Relaxed structures from a DFT study of acetic acid adsorbed on bare Co(0001)

They can include metastable forms and reference structures, such as a clean host or a free molecule. Learned potentials proposed many of the starting structures, and made any amorphous part.

A slab (C2Co64H4O2, net moment 115.4 μB), relaxed in r2SCAN+rVV10 with the first 32 atoms held:
72
Lattice="9.8533 0 0 -4.9267 8.5332 0 0 0 27" pbc="T T F"
Co 0 1.422 5
Co 2.463 1.422 5
Co 4.927 1.422 5
Co 7.39 1.422 5
Co -1.232 3.555 5
Co 1.232 3.555 5
Co 3.695 3.555 5
Co 6.158 3.555 5
Co -2.463 5.689 5
Co 0 5.689 5
Co 2.463 5.689 5
Co 4.927 5.689 5
Co -3.695 7.822 5
Co -1.232 7.822 5
Co 1.232 7.822 5
Co 3.695 7.822 5
Co 1.232 0.711 7.001
Co 3.695 0.711 7.001
Co 6.158 0.711 7.001
Co 8.622 0.711 7.001
Co 0 2.844 7.001
Co 2.463 2.844 7.001
Co 4.927 2.844 7.001
Co 7.39 2.844 7.001
Co -1.232 4.978 7.001
Co 1.232 4.978 7.001
Co 3.695 4.978 7.001
Co 6.158 4.978 7.001
Co -2.463 7.111 7.001
Co 0 7.111 7.001
Co 2.463 7.111 7.001
Co 4.927 7.111 7.001
Co -3.733 7.843 9.05
Co -0.047 1.446 9.051
Co 4.891 1.446 9.051
Co 7.349 1.447 9.063
Co 2.422 1.462 9.076
Co -1.271 3.584 9.052
Co 1.211 3.565 9.097
Co 3.634 3.566 9.102
Co 6.116 3.584 9.052
Co -2.503 5.715 9.07
Co -0.039 5.71 9.056
Co 2.423 5.718 9.053
Co 4.886 5.711 9.056
Co -1.274 7.843 9.051
Co 1.19 7.848 9.061
Co 3.655 7.848 9.06
Co 1.192 0.724 10.966
Co 3.667 0.723 10.964
Co 6.123 0.732 10.989
Co 8.591 0.732 10.989
Co -0.051 2.861 10.974
Co 4.913 2.861 10.974
Co 7.357 2.865 10.983
Co -1.269 5.001 10.99
Co 1.187 5.016 10.973
Co 3.672 5.018 10.975
Co 6.128 5.001 10.99
Co -2.498 7.146 10.996
Co -0.037 7.137 10.987
Co 2.429 7.138 10.984
Co 4.897 7.138 10.987
Co 2.43 2.858 11.185
H 2.442 0.906 13.073
O 2.469 3.237 13.183
O 2.475 1.159 14.041
C 2.493 2.468 14.147
C 2.545 2.963 15.55
H 2.569 4.048 15.559
H 3.427 2.558 16.046
H 1.672 2.598 16.093

A slab (C2Co64H4O2, net moment 115.3 μB), relaxed in r2SCAN+rVV10 with the first 32 atoms held:
72
Lattice="9.8533 0 0 -4.9267 8.5332 0 0 0 27" pbc="T T F"
Co 0 1.422 5
Co 2.463 1.422 5
Co 4.927 1.422 5
Co 7.39 1.422 5
Co -1.232 3.555 5
Co 1.232 3.555 5
Co 3.695 3.555 5
Co 6.158 3.555 5
Co -2.463 5.689 5
Co 0 5.689 5
Co 2.463 5.689 5
Co 4.927 5.689 5
Co -3.695 7.822 5
Co -1.232 7.822 5
Co 1.232 7.822 5
Co 3.695 7.822 5
Co 1.232 0.711 7.001
Co 3.695 0.711 7.001
Co 6.158 0.711 7.001
Co 8.622 0.711 7.001
Co 0 2.844 7.001
Co 2.463 2.844 7.001
Co 4.927 2.844 7.001
Co 7.39 2.844 7.001
Co -1.232 4.978 7.001
Co 1.232 4.978 7.001
Co 3.695 4.978 7.001
Co 6.158 4.978 7.001
Co -2.463 7.111 7.001
Co 0 7.111 7.001
Co 2.463 7.111 7.001
Co 4.927 7.111 7.001
Co -0.04 1.448 9.051
Co 2.439 1.435 9.082
Co 4.867 1.435 9.098
Co 7.348 1.448 9.054
Co -1.27 3.579 9.068
Co 1.191 3.579 9.053
Co 3.656 3.585 9.052
Co 6.121 3.577 9.053
Co -2.5 5.71 9.05
Co -0.042 5.712 9.055
Co 2.423 5.713 9.062
Co 4.887 5.712 9.062
Co -3.739 7.842 9.052
Co 1.195 7.843 9.054
Co 3.655 7.846 9.061
Co -1.273 7.865 9.09
Co 1.188 0.73 10.969
Co 6.149 0.73 10.972
Co 8.593 0.731 10.984
Co -0.031 2.863 10.989
Co 2.425 2.878 10.967
Co 4.902 2.886 10.974
Co 7.36 2.867 10.991
Co -1.266 4.998 10.993
Co 1.2 4.995 10.989
Co 3.661 5.001 10.991
Co 6.126 5 10.987
Co -2.505 7.114 10.97
Co -0.026 7.114 10.972
Co 2.435 7.129 10.988
Co 4.894 7.129 10.988
Co 3.658 0.731 11.159
O 3.982 0.755 13.193
H -3.438 8.351 13.746
H 1.434 1.565 13.756
C 3.316 0.748 14.222
C 1.838 0.699 14.294
H 4.883 0.817 15.23
H 1.48 0.684 15.319
O 3.929 0.785 15.406

A slab (C2Co64H4O2, net moment 115.5 μB), relaxed in r2SCAN+rVV10 with the first 32 atoms held:
72
Lattice="9.8533 0 0 -4.9267 8.5332 0 0 0 27" pbc="T T F"
Co 0 1.422 5
Co 2.463 1.422 5
Co 4.927 1.422 5
Co 7.39 1.422 5
Co -1.232 3.555 5
Co 1.232 3.555 5
Co 3.695 3.555 5
Co 6.158 3.555 5
Co -2.463 5.689 5
Co 0 5.689 5
Co 2.463 5.689 5
Co 4.927 5.689 5
Co -3.695 7.822 5
Co -1.232 7.822 5
Co 1.232 7.822 5
Co 3.695 7.822 5
Co 1.232 0.711 7.001
Co 3.695 0.711 7.001
Co 6.158 0.711 7.001
Co 8.622 0.711 7.001
Co 0 2.844 7.001
Co 2.463 2.844 7.001
Co 4.927 2.844 7.001
Co 7.39 2.844 7.001
Co -1.232 4.978 7.001
Co 1.232 4.978 7.001
Co 3.695 4.978 7.001
Co 6.158 4.978 7.001
Co -2.463 7.111 7.001
Co 0 7.111 7.001
Co 2.463 7.111 7.001
Co 4.927 7.111 7.001
Co 2.423 1.448 9.062
Co 4.881 1.445 9.058
Co -0.041 1.457 9.071
Co 7.346 1.459 9.074
Co -1.275 3.572 9.114
Co 1.18 3.577 9.07
Co 3.653 3.582 9.052
Co 6.126 3.577 9.073
Co -2.507 5.713 9.054
Co -0.041 5.713 9.052
Co 2.425 5.713 9.061
Co 4.882 5.713 9.063
Co -3.74 7.848 9.053
Co 1.192 7.847 9.053
Co 3.653 7.846 9.055
Co -1.274 7.851 9.061
Co 1.199 0.729 10.981
Co 3.656 0.739 10.989
Co 6.118 0.729 10.98
Co 8.584 0.697 10.965
Co 2.424 2.873 10.988
Co 4.891 2.869 10.979
Co 1.211 5.012 10.981
Co 3.657 4.988 10.996
Co 6.108 5.011 10.984
Co -1.268 5.056 10.981
Co -2.5 7.138 10.982
Co -0.034 7.135 10.981
Co 2.42 7.131 10.99
Co 4.896 7.133 10.989
Co -0.001 2.844 11.086
Co 7.321 2.85 11.092
O -1.191 3.216 12.731
H 0.955 3.703 13.296
C -0.844 3.671 13.84
O 0.414 3.876 14.12
H -2.279 4.991 14.582
H 7.215 3.295 14.884
C -1.837 4.033 14.875
H -1.373 4.135 15.851

A slab (Co64, net moment 115.3 μB), relaxed in r2SCAN+rVV10 with the first 32 atoms held:
64
Lattice="9.8533 0 0 -4.9267 8.5332 0 0 0 23" pbc="T T F"
Co 0 1.422 5
Co 2.463 1.422 5
Co 4.927 1.422 5
Co 7.39 1.422 5
Co -1.232 3.555 5
Co 1.232 3.555 5
Co 3.695 3.555 5
Co 6.158 3.555 5
Co -2.463 5.689 5
Co 0 5.689 5
Co 2.463 5.689 5
Co 4.927 5.689 5
Co -3.695 7.822 5
Co -1.232 7.822 5
Co 1.232 7.822 5
Co 3.695 7.822 5
Co 1.232 0.711 7.001
Co 3.695 0.711 7.001
Co 6.158 0.711 7.001
Co 8.622 0.711 7.001
Co 0 2.844 7.001
Co 2.463 2.844 7.001
Co 4.927 2.844 7.001
Co 7.39 2.844 7.001
Co -1.232 4.978 7.001
Co 1.232 4.978 7.001
Co 3.695 4.978 7.001
Co 6.158 4.978 7.001
Co -2.463 7.111 7.001
Co 0 7.111 7.001
Co 2.463 7.111 7.001
Co 4.927 7.111 7.001
Co -0.04 1.445 9.062
Co 2.423 1.446 9.062
Co 4.886 1.446 9.062
Co 7.349 1.445 9.062
Co -1.272 3.579 9.061
Co 1.192 3.579 9.062
Co 3.655 3.579 9.063
Co 6.118 3.579 9.062
Co -2.504 5.712 9.062
Co -0.04 5.712 9.062
Co 2.423 5.712 9.062
Co 4.886 5.712 9.062
Co -3.735 7.846 9.063
Co -1.272 7.845 9.062
Co 1.191 7.845 9.063
Co 3.655 7.845 9.062
Co 1.2 0.729 10.99
Co 3.663 0.729 10.989
Co 6.126 0.729 10.99
Co 8.59 0.73 10.989
Co -0.032 2.863 10.988
Co 2.432 2.863 10.99
Co 4.895 2.862 10.99
Co 7.358 2.862 10.988
Co -1.264 4.996 10.989
Co 1.2 4.996 10.99
Co 3.663 4.996 10.989
Co 6.126 4.996 10.99
Co -2.495 7.129 10.989
Co -0.032 7.129 10.989
Co 2.432 7.129 10.989
Co 4.895 7.129 10.989

A slab (C2Co64H4O2, net moment 103.7 μB), relaxed in rev-vdW-DF2 with the first 32 atoms held:
72
Lattice="9.8918 0 0 -4.9459 8.5665 0 0 0 27.1053" pbc="T T F"
Co 0 1.428 5.019
Co 2.473 1.428 5.019
Co 4.946 1.428 5.019
Co 7.419 1.428 5.019
Co -1.237 3.569 5.019
Co 1.237 3.569 5.019
Co 3.709 3.569 5.019
Co 6.182 3.569 5.019
Co -2.473 5.711 5.019
Co 0 5.711 5.019
Co 2.473 5.711 5.019
Co 4.946 5.711 5.019
Co -3.709 7.853 5.019
Co -1.237 7.853 5.019
Co 1.237 7.853 5.019
Co 3.709 7.853 5.019
Co 1.237 0.714 7.028
Co 3.709 0.714 7.028
Co 6.182 0.714 7.028
Co 8.656 0.714 7.028
Co 0 2.855 7.028
Co 2.473 2.855 7.028
Co 4.946 2.855 7.028
Co 7.419 2.855 7.028
Co -1.237 4.997 7.028
Co 1.237 4.997 7.028
Co 3.709 4.997 7.028
Co 6.182 4.997 7.028
Co -2.473 7.139 7.028
Co 0 7.139 7.028
Co 2.473 7.139 7.028
Co 4.946 7.139 7.028
Co 0.011 1.441 9.09
Co 2.484 1.419 9.059
Co 4.955 1.422 9.068
Co 7.427 1.421 9.063
Co -1.21 3.554 9.092
Co 1.231 3.554 9.083
Co 3.72 3.567 9.062
Co 6.194 3.566 9.067
Co -2.466 5.702 9.066
Co 0.007 5.708 9.058
Co 2.486 5.705 9.062
Co 4.955 5.705 9.071
Co -3.703 7.846 9.065
Co -1.227 7.847 9.068
Co 1.246 7.847 9.067
Co 3.72 7.847 9.066
Co 1.256 0.695 11.001
Co 3.717 0.71 11.016
Co 6.184 0.707 11.01
Co 8.653 0.691 10.996
Co 2.499 2.85 10.992
Co 4.946 2.852 11.014
Co 7.402 2.853 10.998
Co -1.238 5.013 10.999
Co 1.251 5.011 10.988
Co 3.71 4.99 11.018
Co 6.185 4.995 11.017
Co -2.467 7.135 11.014
Co 0.007 7.135 11.014
Co 2.477 7.13 11.014
Co 4.952 7.13 11.014
Co 0.017 2.858 11.152
H 1.795 3.897 13.072
O -0.267 2.747 13.158
O 1.532 3.801 14.046
C 0.374 3.171 14.133
C -0.144 3.027 15.529
H -0.934 2.27 15.556
H -0.563 3.995 15.844
H 0.67 2.775 16.22

A slab (C2Co64H4O2, net moment 105.8 μB), relaxed in vdW-DF2 with the first 32 atoms held:
72
Lattice="10.2031 0 0 -5.1016 8.8362 0 0 0 27.9585" pbc="T T F"
Co 0 1.472 5.178
Co 2.55 1.472 5.178
Co 5.102 1.472 5.178
Co 7.652 1.472 5.178
Co -1.276 3.681 5.178
Co 1.276 3.681 5.178
Co 3.826 3.681 5.178
Co 6.377 3.681 5.178
Co -2.55 5.891 5.178
Co 0 5.891 5.178
Co 2.55 5.891 5.178
Co 5.102 5.891 5.178
Co -3.826 8.1 5.178
Co -1.276 8.1 5.178
Co 1.276 8.1 5.178
Co 3.826 8.1 5.178
Co 1.276 0.736 7.249
Co 3.826 0.736 7.249
Co 6.377 0.736 7.249
Co 8.928 0.736 7.249
Co 0 2.945 7.249
Co 2.55 2.945 7.249
Co 5.102 2.945 7.249
Co 7.652 2.945 7.249
Co -1.276 5.155 7.249
Co 1.276 5.155 7.249
Co 3.826 5.155 7.249
Co 6.377 5.155 7.249
Co -2.55 7.363 7.249
Co 0 7.363 7.249
Co 2.55 7.363 7.249
Co 5.102 7.363 7.249
Co 2.565 1.462 9.348
Co 3.84 3.678 9.35
Co 0.01 5.886 9.347
Co 2.567 5.882 9.349
Co 0.014 1.487 9.385
Co 5.114 1.465 9.357
Co 7.663 1.464 9.351
Co -1.244 3.663 9.387
Co 1.27 3.663 9.378
Co 6.39 3.676 9.354
Co -2.541 5.88 9.353
Co 5.114 5.883 9.362
Co -3.817 8.091 9.352
Co -1.263 8.092 9.358
Co 1.288 8.092 9.357
Co 3.841 8.092 9.353
Co 1.3 0.712 11.343
Co 8.926 0.708 11.339
Co 2.584 2.938 11.336
Co 7.635 2.94 11.342
Co -1.275 5.17 11.344
Co 1.295 5.168 11.335
Co 3.836 0.73 11.361
Co 6.381 0.727 11.356
Co 5.105 2.94 11.36
Co 3.83 5.146 11.363
Co 6.383 5.15 11.362
Co -2.542 7.357 11.359
Co 0.01 7.357 11.359
Co 2.558 7.353 11.359
Co 5.11 7.353 11.359
Co 0.02 2.946 11.513
H 1.835 3.992 13.626
O -0.228 2.805 13.655
C 0.41 3.189 14.644
O 1.577 3.854 14.578
H -0.885 2.251 16.06
C -0.071 2.97 16.057
H -0.427 3.922 16.46
H 0.75 2.629 16.689

A slab (Co64, net moment 103.8 μB), relaxed in rev-vdW-DF2 with the first 32 atoms held:
64
Lattice="9.8918 0 0 -4.9459 8.5665 0 0 0 27.1053" pbc="T T F"
Co 0 1.428 5.019
Co 2.473 1.428 5.019
Co 4.946 1.428 5.019
Co 7.419 1.428 5.019
Co -1.237 3.569 5.019
Co 1.237 3.569 5.019
Co 3.709 3.569 5.019
Co 6.182 3.569 5.019
Co -2.473 5.711 5.019
Co 0 5.711 5.019
Co 2.473 5.711 5.019
Co 4.946 5.711 5.019
Co -3.709 7.853 5.019
Co -1.237 7.853 5.019
Co 1.237 7.853 5.019
Co 3.709 7.853 5.019
Co 1.237 0.714 7.028
Co 3.709 0.714 7.028
Co 6.182 0.714 7.028
Co 8.656 0.714 7.028
Co 0 2.855 7.028
Co 2.473 2.855 7.028
Co 4.946 2.855 7.028
Co 7.419 2.855 7.028
Co -1.237 4.997 7.028
Co 1.237 4.997 7.028
Co 3.709 4.997 7.028
Co 6.182 4.997 7.028
Co -2.473 7.139 7.028
Co 0 7.139 7.028
Co 2.473 7.139 7.028
Co 4.946 7.139 7.028
Co 0.01 1.422 9.071
Co 2.483 1.422 9.069
Co 4.956 1.422 9.069
Co 7.429 1.422 9.069
Co -1.226 3.563 9.071
Co 1.246 3.563 9.07
Co 3.719 3.564 9.069
Co 6.192 3.564 9.069
Co -2.463 5.705 9.069
Co 0.01 5.705 9.069
Co 2.483 5.705 9.069
Co 4.956 5.705 9.069
Co -3.7 7.847 9.069
Co -1.227 7.847 9.069
Co 1.246 7.847 9.069
Co 3.719 7.847 9.069
Co 1.243 0.71 11.015
Co 3.716 0.709 11.015
Co 6.189 0.71 11.014
Co 8.662 0.71 11.015
Co 0.007 2.852 11.018
Co 2.479 2.851 11.014
Co 4.952 2.851 11.014
Co 7.426 2.851 11.015
Co -1.23 4.993 11.015
Co 1.242 4.993 11.014
Co 3.716 4.993 11.014
Co 6.188 4.993 11.014
Co -2.466 7.135 11.014
Co 0.006 7.135 11.014
Co 2.479 7.135 11.014
Co 4.952 7.134 11.014

A slab (Co64, net moment 105.9 μB), relaxed in vdW-DF2 with the first 32 atoms held:
64
Lattice="10.2031 0 0 -5.1016 8.8362 0 0 0 27.9585" pbc="T T F"
Co 0 1.472 5.178
Co 2.55 1.472 5.178
Co 5.102 1.472 5.178
Co 7.652 1.472 5.178
Co -1.276 3.681 5.178
Co 1.276 3.681 5.178
Co 3.826 3.681 5.178
Co 6.377 3.681 5.178
Co -2.55 5.891 5.178
Co 0 5.891 5.178
Co 2.55 5.891 5.178
Co 5.102 5.891 5.178
Co -3.826 8.1 5.178
Co -1.276 8.1 5.178
Co 1.276 8.1 5.178
Co 3.826 8.1 5.178
Co 1.276 0.736 7.249
Co 3.826 0.736 7.249
Co 6.377 0.736 7.249
Co 8.928 0.736 7.249
Co 0 2.945 7.249
Co 2.55 2.945 7.249
Co 5.102 2.945 7.249
Co 7.652 2.945 7.249
Co -1.276 5.155 7.249
Co 1.276 5.155 7.249
Co 3.826 5.155 7.249
Co 6.377 5.155 7.249
Co -2.55 7.363 7.249
Co 0 7.363 7.249
Co 2.55 7.363 7.249
Co 5.102 7.363 7.249
Co 0.014 1.463 9.36
Co 2.565 1.464 9.359
Co 5.115 1.464 9.36
Co 7.666 1.464 9.359
Co -1.263 3.674 9.36
Co 1.29 3.674 9.36
Co 3.84 3.673 9.359
Co 6.39 3.673 9.359
Co -2.537 5.882 9.359
Co 0.013 5.882 9.359
Co 2.564 5.882 9.359
Co 5.115 5.882 9.36
Co -3.813 8.091 9.359
Co -1.262 8.091 9.36
Co 1.289 8.091 9.36
Co 3.84 8.091 9.359
Co 1.286 0.729 11.361
Co 3.837 0.729 11.361
Co 6.388 0.729 11.361
Co 8.938 0.729 11.362
Co 0.011 2.938 11.362
Co 2.561 2.938 11.361
Co 5.112 2.938 11.36
Co 7.663 2.937 11.362
Co -1.264 5.147 11.361
Co 1.286 5.147 11.361
Co 3.837 5.147 11.36
Co 6.387 5.147 11.361
Co -2.54 7.356 11.36
Co 0.011 7.356 11.361
Co 2.562 7.356 11.36
Co 5.112 7.356 11.36
